Relaxed crystal structures

Pd2Te3 (R-3m), relaxed in rev-vdW-DF2:
{"group": "R-3m", "cell": {"a": 4.06, "c": 50.134}, "sites": [["Pd", "6c", 0, 0, 0.0515], ["Pd", "6c", 0, 0, 0.153], ["Te", "6c", 0, 0, 0.2541], ["Te", "6c", 0, 0, 0.3576], ["Te", "6c", 0, 0, 0.4621]]}

BiPd2Te2 (P63/mmc), relaxed in rev-vdW-DF2:
{"group": "P6_3/mmc", "cell": {"a": 4.213, "c": 15.697}, "sites": [["Bi", "2c", "1/3", "2/3", 0.25], ["Pd", "4e", 0, 0, 0.1564], ["Te", "4f", "1/3", "2/3", 0.5778]]}

PdPtTe3 (R-3m), relaxed in rev-vdW-DF2:
{"group": "R-3m", "cell": {"a": 4.054, "c": 50.668}, "sites": [["Pd", "6c", 0, 0, 0.1531], ["Pt", "6c", 0, 0, 0.0517], ["Te", "6c", 0, 0, 0.2541], ["Te", "6c", 0, 0, 0.3583], ["Te", "6c", 0, 0, 0.4625]]}

PdPtTe3 (R-3m), relaxed in r2SCAN:
{"group": "R-3m", "cell": {"a": 4.037, "c": 52.098}, "sites": [["Pd", "6c", 0, 0, 0.1533], ["Pt", "6c", 0, 0, 0.0521], ["Te", "6c", 0, 0, 0.2546], ["Te", "6c", 0, 0, 0.3595], ["Te", "6c", 0, 0, 0.4635]]}

Pd2AuTe6 (P-31m), relaxed in rev-vdW-DF2:
{"group": "P-31m", "cell": {"a": 7.139, "c": 5.144}, "sites": [["Pd", "2c", "1/3", "2/3", 0], ["Au", "1a", 0, 0, 0], ["Te", "6k", 0.3447, 0, 0.2745]]}

Pd2AuTe6 (C2/m), relaxed in rev-vdW-DF2:
{"group": "C2/m", "cell": {"a": 21.417, "b": 4.108, "c": 5.155, "beta": 90.03}, "sites": [["Au", "2a", 0, 0, 0], ["Pd", "4i", 0.3325, 0, 0.0006], ["Te", "4i", 0.1157, 0, 0.2765], ["Te", "4i", 0.4403, 0, 0.2818], ["Te", "4i", 0.778, 0, 0.2668]]}

PdGeTe4 (P-3m1), relaxed in rev-vdW-DF2:
{"group": "P-3m1", "cell": {"a": 4.084, "c": 10.912}, "sites": [["Pd", "1a", 0, 0, 0], ["Ge", "1b", 0, 0, 0.5], ["Te", "2d", "1/3", "2/3", 0.1252], ["Te", "2d", "1/3", "2/3", 0.6553]]}

PdTeSe (P3m1), relaxed in rev-vdW-DF2:
{"group": "P3m1", "cell": {"a": 3.935, "c": 4.96}, "sites": [["Pd", "1a", 0, 0, 0], ["Te", "1b", "1/3", "2/3", 0.2857], ["Se", "1c", "2/3", "1/3", 0.7445]]}

PdTeSe (P-3m1), relaxed in rev-vdW-DF2:
{"group": "P-3m1", "cell": {"a": 3.942, "c": 9.968}, "sites": [["Pd", "2c", 0, 0, 0.2665], ["Te", "2d", "1/3", "2/3", 0.8734], ["Se", "2d", "1/3", "2/3", 0.3931]]}
